Relaxed surfaces of Ni2Pd3Te5Se5 (Pca21)

Miller indices refer to the conventional cell with roughly a = 6.3 Å, b = 6.3 Å, c = 31.6 Å. A slab's termination, or an adsorbate's site, needn't be the most stable one. Unless it was free, the lattice is the bulk crystal's, which may come from another functional.

A (001) slab (8 Ni, 12 Pd, 20 Se and 20 Te atoms), relaxed in r2SCAN+rVV10 with the first 40 atoms held:
60
Lattice="6.3076 0 0 0 6.3296 0 0 0 44.241" pbc="T T F"
Te 5.438 0.761 11.785
Te 0.87 3.926 11.785
Se 2.399 0.793 13.401
Se 3.909 3.958 13.401
Ni 1.703 3.1 14.12
Ni 4.604 6.265 14.12
Te 5.545 2.349 14.799
Te 0.762 5.514 14.799
Se 2.323 2.444 16.425
Se 3.984 5.608 16.425
Pd 1.625 0.056 17.209
Pd 4.683 3.22 17.209
Te 5.472 0.786 18.057
Te 0.835 3.951 18.057
Se 2.352 0.772 19.665
Se 3.956 3.936 19.665
Pd 1.653 3.123 20.508
Pd 4.654 6.288 20.508
Te 5.447 2.423 21.293
Te 0.861 5.588 21.293
Se 2.396 2.372 22.948
Se 3.912 5.537 22.948
Ni 1.684 0.055 23.647
Ni 4.623 3.22 23.647
Te 5.535 0.808 24.351
Te 0.773 3.973 24.351
Se 2.329 0.742 25.933
Se 3.979 3.907 25.933
Pd 1.64 3.11 26.77
Pd 4.668 6.275 26.77
Te 5.438 2.403 27.594
Te 0.87 5.568 27.594
Se 2.399 2.372 29.209
Se 3.909 5.537 29.209
Ni 1.703 0.065 29.928
Ni 4.604 3.23 29.928
Te 5.545 0.816 30.607
Te 0.762 3.98 30.607
Se 2.323 0.721 32.233
Se 3.984 3.886 32.233
Se 2.423 0.909 7.132
Se 3.883 4.074 7.13
Ni 1.772 3.134 7.99
Ni 4.536 6.299 7.989
Te 5.491 2.43 8.33
Te 0.815 5.594 8.331
Se 2.323 2.436 10.193
Se 3.985 5.601 10.193
Pd 1.604 0.019 10.913
Pd 4.703 3.185 10.913
Pd 1.623 3.074 33.045
Pd 4.684 6.239 33.045
Te 5.444 2.371 33.815
Te 0.863 5.536 33.815
Se 2.334 2.448 35.788
Se 3.973 5.612 35.788
Pd 1.565 0.059 36.315
Pd 4.743 3.224 36.315
Te 5.488 0.85 37.265
Te 0.819 4.015 37.264

A (001) slab (8 Ni, 12 Pd, 20 Se and 20 Te atoms), relaxed in r2SCAN+rVV10 with the first 40 atoms held:
60
Lattice="6.3076 0 0 0 6.3296 0 0 0 44.2885" pbc="T T F"
Te 5.535 0.808 11.826
Te 0.773 3.973 11.826
Se 2.329 0.742 13.408
Se 3.979 3.907 13.408
Pd 1.64 3.11 14.245
Pd 4.668 6.275 14.245
Te 5.438 2.403 15.069
Te 0.87 5.568 15.069
Se 2.399 2.372 16.684
Se 3.909 5.537 16.684
Ni 1.703 0.065 17.403
Ni 4.604 3.23 17.403
Te 5.545 0.816 18.082
Te 0.762 3.98 18.082
Se 2.323 0.721 19.708
Se 3.984 3.886 19.708
Pd 1.625 3.109 20.492
Pd 4.683 6.274 20.492
Te 5.472 2.379 21.34
Te 0.835 5.544 21.34
Se 2.352 2.393 22.948
Se 3.956 5.558 22.948
Pd 1.653 0.042 23.791
Pd 4.654 3.207 23.791
Te 5.447 0.741 24.576
Te 0.861 3.906 24.576
Se 2.396 0.793 26.231
Se 3.912 3.957 26.231
Ni 1.684 3.11 26.93
Ni 4.623 6.274 26.93
Te 5.535 2.356 27.634
Te 0.773 5.521 27.634
Se 2.329 2.423 29.216
Se 3.979 5.588 29.216
Pd 1.64 0.055 30.053
Pd 4.668 3.22 30.053
Te 5.438 0.761 30.877
Te 0.87 3.926 30.877
Se 2.399 0.793 32.492
Se 3.909 3.958 32.492
Se 2.411 1.065 7.127
Se 3.897 4.23 7.127
Pd 4.638 0.209 7.962
Pd 1.669 3.374 7.962
Te 5.435 2.657 8.519
Te 0.872 5.822 8.52
Se 2.378 2.403 10.501
Se 3.93 5.567 10.501
Ni 1.668 0.053 11.106
Ni 4.64 3.218 11.106
Ni 1.699 3.094 33.217
Ni 4.609 6.258 33.217
Te 5.537 2.352 33.822
Te 0.77 5.517 33.822
Se 2.325 2.556 35.711
Se 3.982 5.72 35.712
Pd 1.555 0.17 36.283
Pd 4.753 3.335 36.283
Te 5.484 0.949 37.247
Te 0.823 4.114 37.247
